Relaxed crystal structures

Ba2MnNi2 (P-3m1), relaxed in r2SCAN+rVV10:
{"group": "P-3m1", "cell": {"a": 4.238, "c": 9.257}, "sites": [["Mn", "1a", 0, 0, 0], ["Ni", "2d", "1/3", "2/3", 0.9567], ["Ba", "2d", "1/3", "2/3", 0.2767]]}

Ba4MnCu4Al (P2/m), relaxed in r2SCAN+rVV10:
{"group": "P2/m", "cell": {"a": 7.612, "b": 4.328, "c": 9.461, "beta": 94.84}, "sites": [["Mn", "1a", 0, 0, 0], ["Al", "1e", 0.5, 0.5, 0], ["Cu", "2m", 0.3318, 0, 0.961], ["Cu", "2n", 0.8249, 0.5, 0.9601], ["Ba", "2m", 0.363, 0, 0.2856], ["Ba", "2n", 0.8582, 0.5, 0.2843]]}

Ba2MnCu2 (P-3m1), relaxed in r2SCAN+rVV10:
{"group": "P-3m1", "cell": {"a": 4.398, "c": 9.265}, "sites": [["Mn", "1a", 0, 0, 0], ["Cu", "2d", "1/3", "2/3", 0.9576], ["Ba", "2d", "1/3", "2/3", 0.2845]]}

Ba4MnCu4Ga (P2/m), relaxed in r2SCAN+rVV10:
{"group": "P2/m", "cell": {"a": 7.617, "b": 4.314, "c": 9.453, "beta": 94.23}, "sites": [["Mn", "1a", 0, 0, 0], ["Ga", "1e", 0.5, 0.5, 0], ["Cu", "2m", 0.3323, 0, 0.9616], ["Cu", "2n", 0.825, 0.5, 0.9594], ["Ba", "2m", 0.3601, 0, 0.2844], ["Ba", "2n", 0.8549, 0.5, 0.2815]]}

Ba4MnCu4Al (P21/m), relaxed in r2SCAN+rVV10:
{"group": "P2_1/m", "cell": {"a": 15.085, "b": 4.304, "c": 9.462, "beta": 93.62}, "sites": [["Mn", "2e", 0.0412, 0.25, 0.9605], ["Cu", "2e", 0.2118, 0.25, 0.0422], ["Al", "2e", 0.3765, 0.25, 0.0053], ["Cu", "2e", 0.5394, 0.25, 0.9595], ["Cu", "2e", 0.7075, 0.25, 0.0345], ["Cu", "2e", 0.8701, 0.25, -0.0013], ["Ba", "2e", 0.0557, 0.25, 0.3088], ["Ba", "2e", 0.5512, 0.25, 0.2867], ["Ba", "2e", 0.1992, 0.25, 0.7222], ["Ba", "2e", 0.7035, 0.25, 0.7151]]}

Ba2MnCu2 (P3m1), relaxed in r2SCAN+rVV10:
{"group": "P3m1", "cell": {"a": 4.315, "c": 9.423}, "sites": [["Cu", "1a", 0, 0, 0], ["Mn", "1b", "1/3", "2/3", 0.9421], ["Cu", "1c", "2/3", "1/3", 0.0311], ["Ba", "1b", "1/3", "2/3", 0.2751], ["Ba", "1c", "2/3", "1/3", 0.6912]]}

Ba2MnPd2 (P-3m1), relaxed in r2SCAN+rVV10:
{"group": "P-3m1", "cell": {"a": 4.475, "c": 9.358}, "sites": [["Mn", "1a", 0, 0, 0], ["Pd", "2d", "1/3", "2/3", 0.9336], ["Ba", "2d", "1/3", "2/3", 0.2786]]}

Ba2MnPt2 (P-3m1), relaxed in r2SCAN+rVV10:
{"group": "P-3m1", "cell": {"a": 4.437, "c": 9.509}, "sites": [["Mn", "1a", 0, 0, 0], ["Pt", "2d", "1/3", "2/3", 0.9308], ["Ba", "2d", "1/3", "2/3", 0.2735]]}

Ba2MnPd2 (P-3m1), relaxed in r2SCAN:
{"group": "P-3m1", "cell": {"a": 4.506, "c": 9.542}, "sites": [["Mn", "1a", 0, 0, 0], ["Pd", "2d", "1/3", "2/3", 0.9353], ["Ba", "2d", "1/3", "2/3", 0.2738]]}

Ba4MnRh4Cu (P2/m), relaxed in r2SCAN:
{"group": "P2/m", "cell": {"a": 7.731, "b": 4.459, "c": 9.288, "beta": 90.39}, "sites": [["Mn", "1a", 0, 0, 0], ["Cu", "1e", 0.5, 0.5, 0], ["Rh", "2m", 0.3325, 0, 0.9611], ["Rh", "2n", 0.8345, 0.5, 0.9615], ["Ba", "2m", 0.3404, 0, 0.2668], ["Ba", "2n", 0.8293, 0.5, 0.2711]]}

Ba4MnRh4Cu (P2/m), relaxed in r2SCAN+rVV10:
{"group": "P2/m", "cell": {"a": 7.67, "b": 4.425, "c": 9.121, "beta": 90.26}, "sites": [["Mn", "1a", 0, 0, 0], ["Cu", "1e", 0.5, 0.5, 0], ["Rh", "2m", 0.3325, 0, 0.9576], ["Rh", "2n", 0.8343, 0.5, 0.9576], ["Ba", "2m", 0.34, 0, 0.271], ["Ba", "2n", 0.8296, 0.5, 0.2752]]}

Ba8MgMn2Pd8Zn (P2/m), relaxed in r2SCAN+rVV10:
{"group": "P2/m", "cell": {"a": 7.74, "b": 8.979, "c": 9.391, "beta": 89.77}, "sites": [["Mn", "2i", 0, 0.2501, 0], ["Mg", "1d", 0.5, 0, 0], ["Zn", "1e", 0.5, 0.5, 0], ["Pd", "4o", 0.3334, 0.2544, 0.934], ["Pd", "2m", 0.8362, 0, 0.9327], ["Pd", "2n", 0.8335, 0.5, 0.9338], ["Ba", "4o", 0.3325, 0.2542, 0.2765], ["Ba", "2m", 0.8357, 0, 0.278], ["Ba", "2n", 0.8297, 0.5, 0.2763]]}

Sr4MnRh4Cu (P2/m), relaxed in r2SCAN:
{"group": "P2/m", "cell": {"a": 7.569, "b": 4.356, "c": 8.813, "beta": 89.85}, "sites": [["Mn", "1a", 0, 0, 0], ["Cu", "1e", 0.5, 0.5, 0], ["Rh", "2m", 0.3333, 0, 0.9516], ["Rh", "2n", 0.8355, 0.5, 0.954], ["Sr", "2m", 0.3368, 0, 0.2759], ["Sr", "2n", 0.8274, 0.5, 0.2802]]}

Ba4MnIr4Cu (P2/m), relaxed in r2SCAN:
{"group": "P2/m", "cell": {"a": 7.756, "b": 4.481, "c": 9.556, "beta": 94.09}, "sites": [["Mn", "1a", 0, 0, 0], ["Cu", "1e", 0.5, 0.5, 0], ["Ir", "2m", 0.3333, 0, 0.9795], ["Ir", "2n", 0.8304, 0.5, 0.976], ["Ba", "2m", 0.3585, 0, 0.2756], ["Ba", "2n", 0.8534, 0.5, 0.2744]]}

Ba2Mg4Mn2Rh3Pd4 (Cm), relaxed in r2SCAN+rVV10:
{"group": "Cm", "cell": {"a": 7.622, "b": 4.374, "c": 18.541, "beta": 98.2}, "sites": [["Ba", "2a", 0, 0, 0], ["Ba", "2a", 0.3892, 0, 0.2246], ["Mg", "2a", 0.1437, 0, 0.4729], ["Mg", "2a", 0.6141, 0, 0.852], ["Mg", "2a", 0.7751, 0, 0.3735], ["Mg", "2a", 0.8783, 0, 0.6612], ["Mn", "2a", 0.2447, 0, 0.752], ["Mn", "2a", 0.5113, 0, 0.5655], ["Rh", "2a", 0.1951, 0, 0.6129], ["Rh", "2a", 0.5608, 0, 0.7092], ["Rh", "2a", 0.8267, 0, 0.5187], ["Pd", "2a", 0.0923, 0, 0.3283], ["Pd", "2a", 0.2963, 0, 0.8956], ["Pd", "2a", 0.4573, 0, 0.4169], ["Pd", "2a", 0.9315, 0, 0.8078]]}

Ba2Mg4Mn2Rh3Pd4 (R-3m), relaxed in r2SCAN+rVV10:
{"group": "R-3m", "cell": {"a": 4.385, "c": 55.183}, "sites": [["Rh", "3a", 0, 0, 0], ["Mn", "6c", 0, 0, 0.6822], ["Rh", "6c", 0, 0, 0.3647], ["Mg", "6c", 0, 0, 0.0465], ["Pd", "6c", 0, 0, 0.7317], ["Mg", "6c", 0, 0, 0.4132], ["Pd", "6c", 0, 0, 0.0946], ["Ba", "6c", 0, 0, 0.7959]]}

Ba2Mg8Mn3Rh6Pd6 (R-3m), relaxed in r2SCAN+rVV10:
{"group": "R-3m", "cell": {"a": 4.371, "c": 81.804}, "sites": [["Mn", "3a", 0, 0, 0], ["Rh", "6c", 0, 0, 0.3437], ["Mn", "6c", 0, 0, 0.6876], ["Rh", "6c", 0, 0, 0.0314], ["Mg", "6c", 0, 0, 0.376], ["Pd", "6c", 0, 0, 0.7201], ["Mg", "6c", 0, 0, 0.0648], ["Rh", "6c", 0, 0, 0.4092], ["Mg", "6c", 0, 0, 0.7525], ["Pd", "6c", 0, 0, 0.0985], ["Mg", "6c", 0, 0, 0.4418], ["Pd", "6c", 0, 0, 0.7851], ["Ba", "6c", 0, 0, 0.1418]]}

BaSrMg4Mn2Rh3Pd4 (Cm), relaxed in r2SCAN+rVV10:
{"group": "Cm", "cell": {"a": 7.611, "b": 4.367, "c": 18.254, "beta": 98.3}, "sites": [["Ba", "2a", 0, 0, 0], ["Sr", "2a", 0.3897, 0, 0.2205], ["Mg", "2a", 0.1405, 0, 0.4635], ["Mg", "2a", 0.6133, 0, 0.8493], ["Mg", "2a", 0.7716, 0, 0.3621], ["Mg", "2a", 0.8762, 0, 0.6551], ["Mn", "2a", 0.2433, 0, 0.7474], ["Mn", "2a", 0.5086, 0, 0.5578], ["Rh", "2a", 0.1926, 0, 0.606], ["Rh", "2a", 0.5591, 0, 0.7041], ["Rh", "2a", 0.8239, 0, 0.5101], ["Pd", "2a", 0.0893, 0, 0.3175], ["Pd", "2a", 0.2957, 0, 0.8935], ["Pd", "2a", 0.4539, 0, 0.4068], ["Pd", "2a", 0.9304, 0, 0.8041]]}

Ca2Mg12Mn4Rh9Pd8 (P-3m1), relaxed in r2SCAN:
{"group": "P-3m1", "cell": {"a": 4.381, "c": 34.226}, "sites": [["Rh", "1a", 0, 0, 0], ["Mn", "2d", "1/3", "2/3", 0.0255], ["Rh", "2d", "1/3", "2/3", 0.95], ["Mn", "2c", 0, 0, 0.0757], ["Rh", "2d", "1/3", "2/3", 0.1006], ["Mg", "2d", "1/3", "2/3", 0.8726], ["Pd", "2c", 0, 0, 0.154], ["Mg", "2d", "1/3", "2/3", 0.1805], ["Rh", "2d", "1/3", "2/3", 0.7933], ["Mg", "2c", 0, 0, 0.2332], ["Pd", "2d", "1/3", "2/3", 0.2593], ["Mg", "2d", "1/3", "2/3", 0.7141], ["Rh", "2c", 0, 0, 0.3129], ["Mg", "2d", "1/3", "2/3", 0.3373], ["Pd", "2d", "1/3", "2/3", 0.6338], ["Mg", "2c", 0, 0, 0.3912], ["Pd", "2d", "1/3", "2/3", 0.4162], ["Ca", "2d", "1/3", "2/3", 0.5424]]}

Sr2Mg12Mn4Rh9Pd8 (P-3m1), relaxed in r2SCAN+rVV10:
{"group": "P-3m1", "cell": {"a": 4.363, "c": 35.611}, "sites": [["Rh", "1a", 0, 0, 0], ["Mn", "2d", "1/3", "2/3", 0.0244], ["Rh", "2d", "1/3", "2/3", 0.9521], ["Mn", "2c", 0, 0, 0.0725], ["Rh", "2d", "1/3", "2/3", 0.0963], ["Mg", "2d", "1/3", "2/3", 0.8779], ["Pd", "2c", 0, 0, 0.1474], ["Mg", "2d", "1/3", "2/3", 0.1728], ["Rh", "2d", "1/3", "2/3", 0.802], ["Mg", "2c", 0, 0, 0.2233], ["Pd", "2d", "1/3", "2/3", 0.2483], ["Mg", "2d", "1/3", "2/3", 0.726], ["Rh", "2c", 0, 0, 0.2997], ["Mg", "2d", "1/3", "2/3", 0.3226], ["Pd", "2d", "1/3", "2/3", 0.6485], ["Mg", "2c", 0, 0, 0.3747], ["Pd", "2d", "1/3", "2/3", 0.3971], ["Sr", "2d", "1/3", "2/3", 0.5534]]}

Sr2Mg12Mn4Rh9Pd8 (R3m), relaxed in r2SCAN+rVV10:
{"group": "R3m", "cell": {"a": 4.358, "c": 104.35}, "sites": [["Pd", "3a", 0, 0, 0], ["Sr", "3a", 0, 0, 0.35], ["Sr", "3a", 0, 0, 0.65], ["Pd", "3a", 0, 0, 0.7022], ["Pd", "3a", 0, 0, 0.2978], ["Mg", "3a", 0, 0, 0.0426], ["Mg", "3a", 0, 0, 0.9574], ["Pd", "3a", 0, 0, 0.3838], ["Pd", "3a", 0, 0, 0.6162], ["Mg", "3a", 0, 0, 0.7272], ["Mg", "3a", 0, 0, 0.2728], ["Rh", "3a", 0, 0, 0.0685], ["Rh", "3a", 0, 0, 0.9315], ["Mg", "3a", 0, 0, 0.4104], ["Mg", "3a", 0, 0, 0.5896], ["Pd", "3a", 0, 0, 0.7526], ["Pd", "3a", 0, 0, 0.2475], ["Mg", "3a", 0, 0, 0.0944], ["Mg", "3a", 0, 0, 0.9054], ["Rh", "3a", 0, 0, 0.4364], ["Rh", "3a", 0, 0, 0.5638], ["Mg", "3a", 0, 0, 0.7784], ["Mg", "3a", 0, 0, 0.2216], ["Pd", "3a", 0, 0, 0.1204], ["Rh", "3a", 0, 0, 0.8797], ["Mg", "3a", 0, 0, 0.4622], ["Mg", "3a", 0, 0, 0.5383], ["Rh", "3a", 0, 0, 0.8049], ["Rh", "3a", 0, 0, 0.1955], ["Mn", "3a", 0, 0, 0.1457], ["Mn", "3a", 0, 0, 0.8552], ["Rh", "3a", 0, 0, 0.4878], ["Rh", "3a", 0, 0, 0.5126], ["Mn", "3a", 0, 0, 0.8296], ["Mn", "3a", 0, 0, 0.1711]]}
